Relaxed surfaces of Ag3Na2Mg2Tl5Hg2S14 (C2/m)

Miller indices refer to the conventional cell with roughly a = 47.2 Å, b = 3.9 Å, c = 6.8 Å, beta = 109.5°. A slab's termination, or an adsorbate's site, needn't be the most stable one. Unless it was free, the lattice is the bulk crystal's, which may come from another functional.

A (711) slab (12 Ag, 8 Hg, 8 Mg, 8 Na, 56 S and 20 Tl atoms), relaxed in r2SCAN with the first 56 atoms held:
112
Lattice="7.8321 0 0 -0.125 27.2016 0 0 0 23.4949" pbc="T T F"
S 5.891 9.59 10.162
S 1.819 9.867 10.248
S 6.016 13.38 10.193
S 1.92 5.994 10.314
Mg 0.08 7.79 10.299
Hg 4.015 7.761 10.292
Tl 4.012 11.609 10.275
Ag 0.065 11.679 10.303
Na 0.082 15.554 10.32
Tl 3.984 15.582 10.329
S 5.897 17.511 10.294
S 6.031 21.276 10.315
Ag 0.238 0.098 10.44
Mg 0.223 3.987 10.444
S 6.215 5.784 10.429
S 2.134 13.599 10.37
S 1.979 17.703 10.428
Ag 0.089 19.489 10.372
Tl 4.005 19.489 10.372
S 2.113 21.468 10.449
Na 0.096 23.425 10.424
Tl 4.026 23.397 10.414
S 5.876 25.38 10.373
Tl 4.123 0.168 10.468
S 6.316 1.91 10.495
Hg 4.12 4.016 10.451
S 1.994 25.599 10.55
S 2.244 2.187 10.581
S 3.987 7.662 12.913
S 4.112 11.452 12.945
Hg 2.111 5.833 13.044
S 7.746 7.939 12.999
Tl 2.107 9.681 13.027
S 3.992 15.582 13.046
S 0.015 4.066 13.066
Mg 6.008 5.862 13.051
Ag 5.992 9.751 13.055
S 0.229 11.671 13.122
Na 6.01 13.626 13.071
Tl 2.079 13.654 13.081
Tl 2.1 17.561 13.123
Ag 6.017 17.561 13.123
S 4.126 19.348 13.067
S 3.972 23.452 13.125
Hg 2.215 2.088 13.202
Mg 6.15 2.059 13.196
S 4.311 3.855 13.181
S 0.075 15.775 13.18
S 0.209 19.54 13.2
Tl 2.122 21.469 13.166
Na 6.023 21.497 13.175
Tl 2.094 25.442 13.22
Ag 6.041 25.372 13.192
S 4.287 27.184 13.247
S 0.339 0.259 13.333
S 0.089 23.671 13.302
S 7.415 11.064 6.806
S 7.539 19.127 7.047
S 7.559 26.905 6.987
S -0.029 15.095 7.218
S 3.49 8.339 7.314
Hg 5.55 9.615 7.297
S -0.027 22.959 7.325
S 3.763 12.087 7.545
S 4.087 15.718 7.539
Na 2.018 17.616 7.45
Na 2.062 25.514 7.545
S 4.19 4.485 7.58
Hg 6.112 5.939 7.596
S 0.229 7.415 7.611
Tl 6.058 13.305 7.565
Ag 2.006 13.789 7.649
Tl 6.001 17.303 7.61
S 3.801 19.902 7.624
S 4.072 23.573 7.623
S 4.068 0.598 7.737
Mg 1.431 9.665 7.731
Tl 5.999 21.232 7.666
Ag 1.949 21.533 7.729
Tl 6.008 25.142 7.687
Tl 6.305 1.816 7.793
Ag 2.235 2.213 7.793
S 0.226 3.595 7.766
Mg 2.394 6.151 7.856
Mg 3.836 3.699 15.639
S 6.005 6.255 15.729
Ag 3.996 7.636 15.702
Tl 7.758 8.033 15.702
Mg 4.8 0.184 15.764
S 2.163 9.251 15.758
Tl 0.098 11.908 15.808
Ag 4.156 15.518 15.765
Tl 0.107 15.818 15.829
Ag 4.1 23.262 15.846
S 6.002 2.434 15.884
Hg 0.119 3.91 15.899
S 2.04 5.364 15.915
Na 4.044 11.537 15.949
S 2.033 13.478 15.872
S 2.304 17.149 15.871
Tl 0.105 19.748 15.885
Tl 0.047 23.746 15.93
S 2.343 24.964 15.95
Na 4.087 19.435 16.045
S 2.019 21.333 15.956
Hg 0.681 0.234 16.198
S 2.74 1.511 16.181
S 6.133 14.092 16.17
S 6.135 21.956 16.277
S 6.399 17.924 16.448
S 6.379 10.145 16.508
S 6.522 25.987 16.689

A (60-1) slab (12 Ag, 8 Hg, 8 Mg, 8 Na, 56 S and 20 Tl atoms), relaxed in r2SCAN with the first 42 atoms held:
112
Lattice="7.7244 0 0 1.9311 25.611 0 0 0 26.6734" pbc="T T F"
Tl 3.862 15.991 11.178
Tl 7.724 15.991 11.178
S 1.931 10.346 11.639
S 5.793 10.346 11.639
Mg 3.862 12.133 11.668
Mg 7.724 12.133 11.668
S 1.931 14.033 11.707
S 5.793 14.033 11.707
Hg 3.862 8.449 12.074
Hg 7.724 8.449 12.074
S 1.931 6.688 12.296
S 5.793 6.688 12.296
Ag 3.862 4.532 12.465
Ag 7.724 4.532 12.465
S 1.931 2.497 12.787
S 5.793 2.497 12.787
Tl 3.862 0.596 12.895
Tl 7.724 0.596 12.895
S 3.862 24.306 13.086
S 7.724 24.306 13.086
Ag 1.931 22.25 13.337
Ag 5.793 22.25 13.337
S 3.862 20.193 13.587
S 7.724 20.193 13.587
Tl 1.931 18.292 13.778
Tl 5.793 18.292 13.778
S 3.862 16.391 13.887
S 7.724 16.391 13.887
Ag 1.931 14.357 14.208
Ag 5.793 14.357 14.208
S 3.862 12.2 14.377
S 7.724 12.2 14.377
Hg 1.931 10.439 14.599
Hg 5.793 10.439 14.599
S 3.862 4.855 14.967
S 7.724 4.855 14.967
Mg 1.931 6.755 15.005
Mg 5.793 6.755 15.005
S 3.862 8.542 15.034
S 7.724 8.542 15.034
Tl 1.931 2.897 15.496
Tl 5.793 2.897 15.496
S 3.637 23.016 6.779
Tl 1.95 21.435 7.64
S 7.552 23.293 7.614
S 8.17 19.521 7.798
S 4.359 19.568 7.788
Tl 5.819 21.538 7.835
Ag 2.775 24.744 8.13
Ag 1.927 17.651 8.322
Ag 5.806 17.678 8.332
S 3.308 15.636 8.539
S 7.167 15.641 8.544
S 3.186 8.341 8.641
S 7.048 8.335 8.647
Hg 1.781 13.752 8.737
Hg 5.643 13.754 8.745
S 4.044 11.942 9.004
S 7.906 11.944 9.003
Mg 1.395 9.872 9.26
Mg 5.257 9.868 9.262
Tl 2.179 6.297 9.645
S 8.041 4.608 9.745
Tl 6.056 6.281 9.654
S 4.162 4.616 9.752
S 7.536 0.349 9.897
Na 5.685 2.314 9.937
Na 1.891 2.279 9.986
S 3.715 0.151 10.083
Tl 7.72 23.937 10.265
Na 3.886 19.901 10.597
Na 7.777 19.897 10.637
S 2.047 22.129 10.597
Tl 3.991 23.818 10.565
S 5.884 22.005 10.696
S 1.918 17.87 11.07
S 5.769 17.869 11.072
S 3.876 1.018 15.604
S 7.748 1.019 15.601
S 1.841 22.494 15.978
Na 7.672 24.602 16.036
Tl 3.734 20.681 16.108
S 5.678 22.37 16.077
Na 3.839 24.598 16.076
Tl 7.729 20.562 16.408
S 2.078 18.738 16.59
Na 3.903 16.61 16.687
Na 7.832 16.574 16.736
S 5.982 18.539 16.776
S 1.631 14.272 16.921
S 5.477 14.28 16.928
Tl 3.614 12.592 17.028
Tl 7.462 12.607 17.02
Mg 4.398 9.017 17.413
Mg 8.26 9.02 17.412
S 1.75 6.946 17.669
S 5.612 6.944 17.671
Hg 4.012 5.136 17.936
Hg 7.875 5.135 17.928
S 2.608 10.548 18.032
S 6.47 10.553 18.026
S 6.35 3.247 18.13
S 2.486 3.252 18.134
Ag 7.711 1.21 18.341
Ag 3.867 1.237 18.351
Ag 4.95 19.755 18.543
Tl 1.905 22.961 18.839
S 3.366 24.932 18.885
S 7.279 24.978 18.875
Tl 5.775 23.064 19.034
S 7.897 21.206 19.059
S 4.087 21.483 19.894

A (80-1) slab (12 Ag, 8 Hg, 8 Mg, 8 Na, 56 S and 20 Tl atoms), relaxed in r2SCAN with the first 42 atoms held:
112
Lattice="7.7244 0 0 1.9311 29.5723 0 0 0 25.0856" pbc="T T F"
Na 1.931 1.736 10.728
Na 5.793 1.736 10.728
S 3.862 7.723 11.014
S 7.724 7.723 11.014
S 3.862 3.846 11.128
S 7.724 3.846 11.128
Tl 1.931 5.699 11.14
Tl 5.793 5.699 11.14
Mg 1.931 9.577 11.433
Mg 5.793 9.577 11.433
S 3.862 11.322 11.819
S 7.724 11.322 11.819
Hg 1.931 13.267 11.773
Hg 5.793 13.267 11.773
S 3.862 15.037 11.909
S 7.724 15.037 11.909
Ag 1.931 17.184 12.175
Ag 5.793 17.184 12.175
S 3.862 19.241 12.268
S 7.724 19.241 12.268
Tl 1.931 21.126 12.543
Tl 5.793 21.126 12.543
S 3.862 23.027 12.737
S 7.724 23.027 12.737
Ag 1.931 25.091 12.903
Ag 5.793 25.091 12.903
S 3.862 27.156 13.07
S 7.724 27.156 13.07
Tl 1.931 29.057 13.264
Tl 5.793 29.057 13.264
S 1.931 1.369 13.539
S 5.793 1.369 13.539
Ag 3.862 3.427 13.631
Ag 7.724 3.427 13.631
S 1.931 5.573 13.898
S 5.793 5.573 13.898
Hg 3.862 7.343 14.034
Hg 7.724 7.343 14.034
S 1.931 9.289 13.987
S 5.793 9.289 13.987
Mg 3.862 11.033 14.374
Mg 7.724 11.033 14.374
Tl 1.973 25.99 7.108
S 7.802 28.113 7.635
S 3.749 28.214 7.648
Ag 3.768 0.094 7.815
Ag 7.573 0.264 7.846
S 5.465 1.937 7.831
S 1.53 2.081 7.821
Tl 3.933 3.949 8.184
Tl 7.803 4.059 8.211
S 2.265 5.933 8.278
S 6.126 5.935 8.265
Ag 7.692 7.944 8.477
Ag 3.776 7.975 8.483
S 2.742 13.901 8.513
S 6.6 13.899 8.508
S 1.525 9.903 8.75
S 5.383 9.901 8.746
Hg 3.812 11.741 8.731
Hg 7.666 11.735 8.735
S 2.178 21.111 9.381
S 6.04 21.133 9.422
Mg 4.608 15.105 9.491
Mg 8.469 15.092 9.489
S 5.556 17.433 9.509
S 1.693 17.414 9.567
Tl 3.932 19.343 9.602
Tl 7.791 19.344 9.611
Na 3.883 23.409 9.924
Na 7.706 23.432 9.931
S 1.924 25.472 10.238
Tl 3.852 27.403 10.227
Tl 7.694 27.388 10.222
S 5.773 25.502 10.377
S 5.768 29.28 10.595
S 9.626 29.272 10.634
S 2.13 12.915 14.548
S 6.003 12.915 14.507
S 1.872 16.731 14.671
S 5.717 16.77 14.754
Tl 3.844 14.902 14.918
Tl 7.718 14.922 14.914
Na 7.683 18.842 15.088
Na 3.787 18.86 15.091
Tl 3.852 22.868 15.382
Tl 7.717 22.87 15.378
S 1.797 21.001 15.475
S 5.663 21.028 15.514
S 5.883 24.709 15.477
S 2.02 24.674 15.553
Na 3.845 26.863 15.865
Na 7.712 26.873 15.868
Tl 1.842 1.271 16.172
Tl 5.714 1.286 16.173
S 0.232 3.207 16.314
S 4.084 3.208 16.304
Mg 1.183 5.471 16.368
Mg 5.036 5.471 16.366
S 5.554 29.089 16.42
S 9.41 29.1 16.472
Hg 5.796 8.826 17.025
Hg 1.911 8.888 17.029
S 4.291 10.694 16.987
S 8.134 10.774 16.974
S 3.043 6.746 17.239
Ag 5.869 12.583 17.174
Ag 1.939 12.775 17.216
S 6.911 6.696 17.271
S 3.891 14.237 17.486
S 7.534 14.331 17.488
Tl 5.67 16.452 17.998

A (40-1) slab (12 Ag, 8 Hg, 8 Mg, 8 Na, 56 S and 20 Tl atoms), relaxed in r2SCAN with the first 42 atoms held:
112
Lattice="7.7244 0 0 1.9311 23.0254 0 0 0 28.0045" pbc="T T F"
Hg 1.931 11.938 11.67
Hg 5.793 11.938 11.67
S 1.931 3.797 11.963
S 5.793 3.797 11.963
Na 3.862 18.43 12.128
Na 7.724 18.43 12.128
Tl 3.862 1.988 12.557
Tl 7.724 1.988 12.557
S 3.862 10.217 12.579
S 7.724 10.217 12.579
S 1.931 16.363 12.712
S 5.793 16.363 12.712
Mg 1.931 8.483 13.01
Mg 5.793 8.483 13.01
S 1.931 0.2 13.231
S 5.793 0.2 13.231
S 3.862 6.637 13.462
S 7.724 6.637 13.462
Tl 3.862 14.699 13.527
Tl 7.724 14.699 13.527
Ag 1.931 21.303 14.002
Ag 5.793 21.303 14.002
Tl 1.931 4.881 14.477
Tl 5.793 4.881 14.477
S 1.931 12.943 14.542
S 5.793 12.943 14.542
S 3.862 19.38 14.773
S 7.724 19.38 14.773
Mg 3.862 11.097 14.994
Mg 7.724 11.097 14.994
S 3.862 3.217 15.293
S 7.724 3.217 15.293
S 1.931 9.363 15.426
S 5.793 9.363 15.426
Tl 1.931 17.592 15.448
Tl 5.793 17.592 15.448
Na 1.931 1.15 15.876
Na 5.793 1.15 15.876
S 3.862 15.783 16.042
S 7.724 15.783 16.042
Hg 3.862 7.642 16.335
Hg 7.724 7.642 16.335
S 7.913 20.372 7.475
Tl 1.962 6.6 7.731
Tl 5.817 6.607 7.726
S 1.693 14.545 8.065
S 5.557 14.536 8.059
S 3.997 20.822 8.139
Ag 8.813 22.413 8.274
Mg 3.625 13.211 8.607
Mg 7.487 13.209 8.606
S 3.876 4.84 8.828
S 7.72 4.853 8.822
Tl 1.884 19.14 8.773
Tl 5.753 19.266 8.892
S 2.541 11.06 9.041
S 6.405 11.058 9.043
Na 1.969 3.003 9.112
Na 5.819 2.974 9.192
S 3.384 17.374 9.525
S 7.218 17.401 9.489
S 0.229 0.953 9.729
Hg 4.025 9.335 9.743
Hg 7.886 9.331 9.745
S 4.061 0.827 9.937
Ag 1.832 15.599 10.285
Ag 5.69 15.61 10.276
Tl 3.892 22.192 10.524
S 1.653 7.632 10.576
S 5.512 7.635 10.575
Tl 7.617 22.138 10.881
Ag 3.869 5.659 11.141
Ag 7.736 5.664 11.137
S 4.231 13.796 11.066
S 8.092 13.8 11.063
S 1.792 20.517 11.383
S 5.659 20.453 11.501
S 2.065 22.153 16.504
S 5.932 22.089 16.622
S 1.562 5.784 16.939
S 5.425 5.78 16.941
Ag 1.924 13.922 16.863
Ag 5.782 13.916 16.867
Tl 7.831 20.467 17.123
S 4.141 11.948 17.429
S 8.005 11.945 17.429
Tl 3.833 20.414 17.48
Ag 3.961 3.981 17.719
Ag 7.828 3.971 17.729
S 1.732 18.753 18.068
Hg 1.769 10.245 18.262
Hg 5.632 10.25 18.26
S 5.564 18.628 18.276
S 2.409 2.207 18.48
S 6.299 2.179 18.515
Na 7.698 16.606 18.813
Na 3.824 16.577 18.892
S 3.253 8.52 18.964
S 7.112 8.522 18.961
Tl 0.041 0.315 19.112
Tl 3.909 0.44 19.232
S 1.918 14.74 19.177
S 5.798 14.727 19.182
Mg 2.169 6.369 19.398
Mg 6.03 6.371 19.398
Ag 6.636 20.192 19.73
S 4.1 5.035 19.94
S 7.96 5.044 19.946
S 3.728 21.784 19.866
Tl 3.831 12.98 20.273
Tl 7.701 12.973 20.279
S 7.536 22.233 20.53
